Relaxed structures: Fm-3m Au(111) on Cmcm CsCuO(110)

4 cells of Au(111) on 1 of CsCuO(110), with [1-21] along [001]; the film is strained by +1.9% and −2.4% in the plane and +0.3% along its normal. The learned potential PET-MAD placed the film on the substrate, for up to three pairs of terminations. DFT then relaxed up to 6 Å on each side of the interface, with the rest of the substrate held and the rest of the film rigid, and the same atoms of each slab alone.

The interface (20 Au, 10 Cs, 10 Cu and 10 O atoms), relaxed in r2SCAN+rVV10:
50
Lattice="4.9161 0 0 0 5.9262 0 0 0 50.4" pbc="T T F"
Cs 1.231 3.441 6.688
O 3.676 5.013 7.688
Cu 2.452 0.285 8.288
Cu 4.906 0.279 8.289
O 1.218 1.478 8.902
Cs 3.683 3.069 9.969
Cs 1.229 0.386 11.825
O 3.687 2.047 12.801
Cu 0 3.206 13.482
Cu 2.458 3.206 13.482
O 1.229 4.365 14.164
Cs 3.687 0.099 15.14
Cs 1.229 3.268 17.003
O 3.687 4.929 17.979
Cu 0 0.162 18.66
Cu 2.458 0.162 18.66
O 1.229 1.321 19.342
Cs 3.687 2.981 20.318
Cs 1.229 0.225 22.181
O 3.687 1.885 23.157
Cu 0 3.044 23.838
Cu 2.458 3.044 23.838
O 1.229 4.203 24.52
Cs 3.687 5.864 25.496
Cs 1.225 3.247 27.416
O 3.683 4.862 28.403
Cu 2.453 0.117 29.006
Cu 4.913 0.116 29.007
O 1.225 1.306 29.545
Cs 3.684 2.888 30.808
Au 0.499 0.037 34.036
Au 2.957 1.507 34.095
Au 0.515 3.003 34.081
Au 2.959 4.492 34.079
Au 2.215 0.035 36.488
Au 4.683 1.514 36.475
Au 2.226 3.001 36.487
Au 4.68 4.485 36.475
Au 3.938 0.034 38.841
Au 1.48 1.515 38.841
Au 3.938 2.997 38.841
Au 1.48 4.478 38.841
Au 0.672 0.029 41.22
Au 3.13 1.51 41.22
Au 0.672 2.992 41.22
Au 3.13 4.473 41.22
Au 2.321 0.029 43.657
Au 4.779 1.511 43.657
Au 2.321 2.993 43.657
Au 4.779 4.474 43.657

The slab of Cmcm CsCuO(110) alone (10 Cs, 10 Cu and 10 O atoms), relaxed in r2SCAN+rVV10:
30
Lattice="4.9161 0 0 0 5.9262 0 0 0 38.4" pbc="T T F"
Cs 1.231 3.441 7.219
O 3.676 5.013 8.219
Cu 2.452 0.285 8.819
Cu 4.906 0.279 8.819
O 1.218 1.478 9.433
Cs 3.683 3.069 10.5
Cs 1.229 0.386 12.356
O 3.687 2.047 13.332
Cu 0 3.206 14.013
Cu 2.458 3.206 14.013
O 1.229 4.365 14.694
Cs 3.687 0.099 15.671
Cs 1.229 3.268 17.534
O 3.687 4.929 18.51
Cu 0 0.162 19.191
Cu 2.458 0.162 19.191
O 1.229 1.321 19.873
Cs 3.687 2.981 20.849
Cs 1.229 0.225 22.712
O 3.687 1.885 23.688
Cu 0 3.044 24.369
Cu 2.458 3.044 24.369
O 1.229 4.203 25.051
Cs 3.687 5.864 26.027
Cs 1.21 3.213 27.885
O 3.668 4.824 28.951
Cu 2.435 0.088 29.565
Cu 4.9 0.088 29.565
O 1.21 1.281 30.168
Cs 3.677 2.867 31.125

The strained slab of Fm-3m Au(111) alone (20 Au atoms), relaxed in r2SCAN+rVV10:
20
Lattice="4.9161 0 0 0 5.9262 0 0 0 23.04" pbc="T T F"
Au 0.512 0.032 6.793
Au 2.97 1.514 6.793
Au 0.512 2.995 6.793
Au 2.97 4.477 6.793
Au 2.203 0.029 9.171
Au 4.661 1.511 9.171
Au 2.203 2.992 9.171
Au 4.661 4.474 9.171
Au 3.883 0.026 11.525
Au 1.425 1.508 11.525
Au 3.883 2.99 11.525
Au 1.425 4.471 11.525
Au 0.617 0.021 13.903
Au 3.075 1.503 13.903
Au 0.617 2.984 13.903
Au 3.075 4.466 13.903
Au 2.267 0.022 16.34
Au 4.725 1.504 16.34
Au 2.267 2.985 16.34
Au 4.725 4.467 16.34
